Relaxed surfaces of SrBiTl3Te4 (Cm)

Miller indices refer to the conventional cell with roughly a = 14.9 Å, b = 4.6 Å, c = 11.0 Å, beta = 119.5°. A slab's termination, or an adsorbate's site, needn't be the most stable one. Unless it was free, the lattice is the bulk crystal's, which may come from another functional.

A (001) slab (2 Bi, 2 Sr, 8 Te and 6 Tl atoms), relaxed in r2SCAN+rVV10 with the first 8 atoms held:
18
Lattice="4.6437 0 0 -2.3218 7.7385 0 0 0 33.3023" pbc="T T F"
Te 2.322 0.233 12.942
Bi 0 2.318 13.562
Te 2.322 4.105 14.801
Tl 0 5.887 16.249
Tl 2.322 1.647 17.053
Te 0 3.344 18.316
Tl 2.322 5.562 19.131
Te 2.322 0.136 20.359
Tl 0 4.903 7.952
Te 2.322 6.826 8.824
Tl 2.322 1.248 9.589
Te 0 3.603 11.039
Sr 2.322 5.783 11.882
Sr 0 2.265 21.33
Te 2.322 4.537 22.323
Bi 0 6.692 22.949
Te 0 0.69 24.282
Tl 2.322 2.82 25.082

A (001) slab (4 Bi, 4 Sr, 16 Te and 12 Tl atoms), relaxed in r2SCAN+rVV10 with the first 20 atoms held:
36
Lattice="8.0793 0 0 2.669 8.8956 0 0 0 34.1064" pbc="T T F"
Te 0.798 2.185 11.81
Te 2.132 6.633 11.81
Sr 3.517 3.793 12.781
Sr 4.851 8.241 12.781
Te 4.983 0.929 13.747
Te 6.317 5.377 13.747
Bi 7.647 2.554 14.366
Bi 8.981 7.002 14.366
Te 1.947 4.264 15.605
Te 3.281 8.712 15.605
Tl 2.986 1.528 17.053
Tl 4.321 5.976 17.053
Tl 6.337 0.523 17.857
Tl 7.671 4.971 17.857
Te 8.629 2.259 19.12
Te 9.964 6.707 19.12
Tl 3.341 3.846 19.935
Tl 4.676 8.293 19.935
Te 4.89 0.957 21.163
Te 6.224 5.405 21.163
Tl 3.808 6.062 8.2
Tl 1.982 1.907 8.751
Tl 8.681 7.149 8.915
Te 5.779 7.981 9.628
Te 4.541 3.459 9.673
Tl 6.007 0.869 10.734
Tl 7.194 4.898 10.72
Sr 7.577 2.588 22.199
Sr 8.879 7.02 22.206
Te 2.361 4.18 22.887
Te 3.622 8.575 22.96
Bi 4.977 5.693 23.725
Bi 3.767 1.294 23.804
Te 5.96 3.018 25.038
Te 7.298 7.555 25.046
Tl 7.384 0.157 25.788
